Relaxed structures: InAs0.9375Sb0.0625/In0.4375Ga0.5625Sb on InAs(110)

Each layer is strained to the substrate's lattice, and an alloy is one quasirandom cell.

A superlattice of the two layers (As30Ga18In46Sb34), relaxed in r2SCAN:
128
Lattice="8.6069 0 0 0 12.172 0 0 0 35.5754" pbc="T T T"
As 6.455 4.448 0.999
As 2.15 4.477 0.968
In 4.309 5.979 1.019
In 8.599 5.976 1.048
As 6.452 10.56 0.972
As 2.151 10.629 1.138
In 4.316 12.113 1.1
In 8.591 12.112 1.089
In 6.454 8.94 3.052
As 0.012 1.477 3.228
As 4.29 1.479 3.233
In 2.151 3.004 3.155
In 6.455 2.97 3.202
As 0.023 7.475 3.206
As 4.281 7.47 3.191
In 2.153 9.034 3.228
Sb 6.454 10.544 5.322
As 2.152 4.48 5.354
As 6.456 4.483 5.371
In 0 6.003 5.396
In 4.304 6.004 5.395
As 2.153 10.553 5.394
In 0.085 12.165 5.4
In 4.219 12.166 5.4
In 2.153 2.988 7.537
In 6.456 2.969 7.539
As 0.013 1.461 7.581
As 4.292 1.462 7.575
As 0.02 7.494 7.572
As 4.286 7.488 7.584
In 2.155 9.047 7.562
In 6.455 8.972 7.607
As 2.152 4.474 9.7
As 6.458 4.471 9.716
In 0.012 5.982 9.725
As 2.154 10.568 9.716
As 6.456 10.565 9.696
In 0.004 12.091 9.731
In 4.303 12.092 9.721
In 4.294 5.981 9.751
In 2.15 2.974 11.848
In 6.456 8.982 11.79
As 0.014 1.441 11.895
As 4.293 1.455 11.871
In 6.46 2.957 11.883
As 0.018 7.504 11.869
As 4.289 7.499 11.911
In 2.155 9.052 11.87
As 2.153 4.498 14.003
As 6.458 4.499 14.03
In 0.003 6.005 14.045
In 4.305 6.003 14.103
As 2.162 10.543 14.05
Sb 6.45 10.546 14.076
In 0.092 12.154 14.097
In 4.217 12.161 14.055
As 0.017 1.546 16.219
As 4.288 1.517 16.19
In 2.165 3.042 16.187
In 6.443 3.007 16.195
As 0.027 7.494 16.222
In 2.18 9.005 16.197
In 6.436 8.9 16.302
As 4.285 7.407 16.368
In 4.324 0.143 18.425
In 8.588 0.153 18.44
Sb 2.232 4.574 18.516
Ga 4.312 6.125 18.491
In 8.597 6.167 18.484
Sb 2.149 10.634 18.459
Sb 6.46 10.585 18.506
Sb 6.375 4.517 18.583
Sb 4.309 7.484 20.803
Sb 4.397 1.551 20.868
Sb 8.502 1.577 20.867
In 2.159 3.162 20.92
Ga 6.434 3.165 20.874
Sb 8.605 7.572 20.907
In 2.182 9.239 20.86
In 6.428 9.247 20.938
Ga 4.337 0.178 23.108
Ga 8.564 0.17 23.109
Sb 6.45 4.609 23.101
Ga 8.566 6.146 23.106
Ga 4.34 6.153 23.095
Sb 2.16 10.909 23.087
Sb 2.152 4.728 23.222
Sb 6.436 10.801 23.25
Sb 8.511 7.67 25.244
Sb 0.001 1.707 25.265
Sb 4.301 1.684 25.262
Ga 2.166 3.188 25.342
Ga 6.441 3.18 25.336
Sb 4.399 7.581 25.332
In 2.177 9.232 25.311
Ga 6.429 9.21 25.344
In 4.34 0.164 27.611
In 8.567 0.172 27.601
Sb 2.232 4.599 27.558
Ga 4.346 6.122 27.573
In 8.579 6.183 27.608
Sb 6.457 10.582 27.569
Sb 6.388 4.499 27.652
Sb 2.147 10.689 27.666
Sb 4.306 7.452 29.885
Sb 4.396 1.581 30.023
Sb 8.506 1.618 29.993
In 2.163 3.207 29.996
Ga 6.432 3.185 29.98
Sb 0.004 7.547 30.045
In 2.187 9.217 30.016
In 6.427 9.213 30.001
Ga 4.344 0.183 32.243
Ga 8.565 0.179 32.198
Sb 6.451 4.595 32.235
Ga 4.339 6.146 32.18
Sb 2.158 10.917 32.223
Ga 8.566 6.143 32.251
Sb 6.447 10.796 32.31
Sb 2.151 4.706 32.359
Sb 4.397 7.662 34.337
Sb 4.305 1.641 34.426
Sb 8.604 1.629 34.402
Sb 8.507 7.666 34.387
Ga 2.149 3.144 34.492
Ga 6.457 3.148 34.481
In 2.15 9.274 34.477
Ga 6.45 9.272 34.467
